Relaxed point defects in Cu2SiBeTe4 (I-4)

Each is one defect in a periodic cell, named by the atoms that it adds and removes. Nearby atoms may have rearranged, and its site needn't be the most stable one. Unless it was free, the lattice is the bulk crystal's, which may come from another functional.

One interstitial H atom (Be6Cu12HSi6Te24, charge +1), relaxed in HSE06:
49
Lattice="2.9462 -8.8386 -5.7698 2.9462 8.8386 -5.7698 8.8386 -2.9462 5.7698" pbc="T T T"
Cu 5.879 -2.937 -8.648
Be 8.814 0.011 -8.645
Cu 5.844 2.964 -8.635
Te 4.33 -1.405 -7.282
Te 10.263 -1.361 -7.257
Te 7.376 1.414 -7.261
Te 7.375 -4.481 -7.238
Te 4.355 4.512 -7.238
Cu 8.904 -2.959 -5.794
Cu 14.72 -2.931 -5.756
Si 11.776 0.012 -5.753
Si 5.764 0.086 -5.848
Cu 8.792 2.969 -5.757
Si 5.868 -5.888 -5.746
Si 5.858 5.9 -5.741
Te 7.1 -1.618 -4.42
Te 7.259 -7.387 -4.258
Te 4.458 -4.379 -4.269
Te 13.159 -1.495 -4.268
Te 10.4 1.567 -4.296
Te 7.269 4.415 -4.258
Te 4.475 7.411 -4.261
Te 10.371 -4.388 -4.249
Te 4.466 1.526 -4.236
H 7.618 -0.279 -3.453
Cu 8.804 -5.889 -2.874
Be 11.77 -2.939 -2.897
Cu 2.903 0.016 -2.872
Be 5.896 2.984 -2.865
Be 11.78 2.98 -2.852
Cu 8.817 5.916 -2.865
Be 5.793 -2.988 -2.785
Cu 9.067 0.211 -2.62
Te 10.321 -7.435 -1.484
Te 7.306 -4.337 -1.477
Te 4.406 -1.533 -1.466
Te 1.418 1.571 -1.478
Te 10.331 4.368 -1.477
Te 10.353 -1.595 -1.447
Te 7.288 1.589 -1.425
Cu 11.743 -5.884 0.01
Si 8.793 -2.942 0.041
Cu 5.859 -0.006 0.028
Cu 11.762 0.016 0.023
Si 8.847 2.978 0.032
Te 10.213 -4.437 1.505
Te 7.422 -1.42 1.517
Te 10.216 1.451 1.514
Be 8.824 0.018 2.91

One interstitial H atom (Be6Cu12HSi6Te24, atomic moments summing to 0.6 μB), relaxed in HSE06:
49
Lattice="2.9462 -8.8386 -5.7698 2.9462 8.8386 -5.7698 8.8386 -2.9462 5.7698" pbc="T T T"
Cu 5.909 -2.921 -8.632
Cu 5.88 2.959 -8.642
Te 7.409 -4.526 -7.28
Te 4.357 -1.371 -7.269
Te 10.295 -1.375 -7.282
Te 7.401 1.4 -7.261
Te 4.372 4.512 -7.249
Cu 8.94 -3.028 -5.861
Si 5.887 -5.885 -5.764
Si 5.878 -0.002 -5.791
Si 11.77 0.017 -5.752
Cu 2.958 -8.806 -5.744
Cu 8.824 2.945 -5.743
Te 7.237 -1.679 -4.446
Te 7.292 -7.37 -4.267
Te 4.475 -4.391 -4.281
Te 13.171 -1.478 -4.262
Te 4.481 1.489 -4.293
Te 7.272 4.392 -4.26
Te 4.512 7.413 -4.272
Te 10.399 -4.31 -4.185
Te 10.349 1.484 -4.243
Cu 8.677 -0.104 -2.989
Be 5.902 -8.819 -2.879
Cu 8.823 -5.855 -2.863
Be 5.862 -2.963 -2.872
Cu 2.918 -0.003 -2.894
H 7.046 0.141 -2.871
Be 5.877 2.91 -2.899
Cu 8.85 5.879 -2.879
Be 11.77 -2.862 -2.826
Be 11.75 2.956 -2.846
Te 10.328 -7.428 -1.482
Te 7.301 -4.328 -1.466
Te 4.447 -1.535 -1.494
Te 10.283 -1.502 -1.471
Te 7.33 1.548 -1.492
Te 1.436 1.566 -1.49
Te 10.363 4.373 -1.448
Cu 11.772 -5.875 0.002
Si 2.948 -2.938 0.007
Si 8.807 -2.93 0.027
Cu 5.879 0.011 0.016
Cu 11.759 0.026 0.012
Si 8.839 3.026 0.088
Te 10.199 -4.454 1.495
Te 7.434 -1.418 1.514
Te 10.24 1.48 1.538
Be 8.842 0.029 2.908

One interstitial H atom (Be6Cu12HSi6Te24, charge -1), loosely relaxed in HSE06:
49
Lattice="2.9462 -8.8386 -5.7698 2.9462 8.8386 -5.7698 8.8386 -2.9462 5.7698" pbc="T T T"
Cu 5.965 -2.932 -8.655
Te 7.444 -4.527 -7.28
Te 4.403 -1.399 -7.3
Te 10.337 -1.396 -7.317
Te 7.432 1.387 -7.292
Te 4.399 4.506 -7.315
Si 5.923 -5.915 -5.791
Cu 8.873 -2.921 -5.836
Si 5.91 -0.007 -5.809
Cu 2.994 2.934 -5.829
Cu 8.834 2.935 -5.756
Te 7.345 -7.38 -4.296
Te 4.529 -4.395 -4.314
Te 7.29 -1.534 -4.338
Te 13.216 -1.503 -4.321
Te 4.509 1.49 -4.327
Te 10.439 1.521 -4.294
Te 7.313 4.407 -4.269
Te 4.54 7.405 -4.309
Te 10.365 -4.279 -4.237
Cu 8.882 -0.039 -2.992
Be 5.951 -8.836 -2.916
Cu 2.971 -5.894 -2.925
Cu 8.833 -5.819 -2.86
Be 5.902 -2.949 -2.898
Be 11.818 -2.906 -2.895
Cu 2.946 -0.004 -2.923
Be 5.911 2.93 -2.935
Be 11.748 3.029 -2.828
Te 7.316 1.475 -1.654
Te 10.378 -7.453 -1.544
Te 7.306 -4.32 -1.466
Te 4.443 -1.57 -1.525
Te 10.354 -1.542 -1.514
Te 1.449 1.492 -1.458
Te 10.224 4.156 -1.383
Cu 5.905 -0.019 -0.078
Cu 11.718 5.782 -0.068
Si 8.87 -8.821 -0.027
Cu 11.793 -5.896 -0.035
Si 2.955 -2.974 -0.021
Si 8.848 -2.931 0.002
Si 8.421 2.526 0.386
H 7.502 1.694 1.233
Te 10.239 -4.462 1.459
Te 7.474 -1.413 1.476
Te 10.376 1.386 1.523
Cu 6.014 -3.009 2.918
Be 8.952 -0.02 2.881
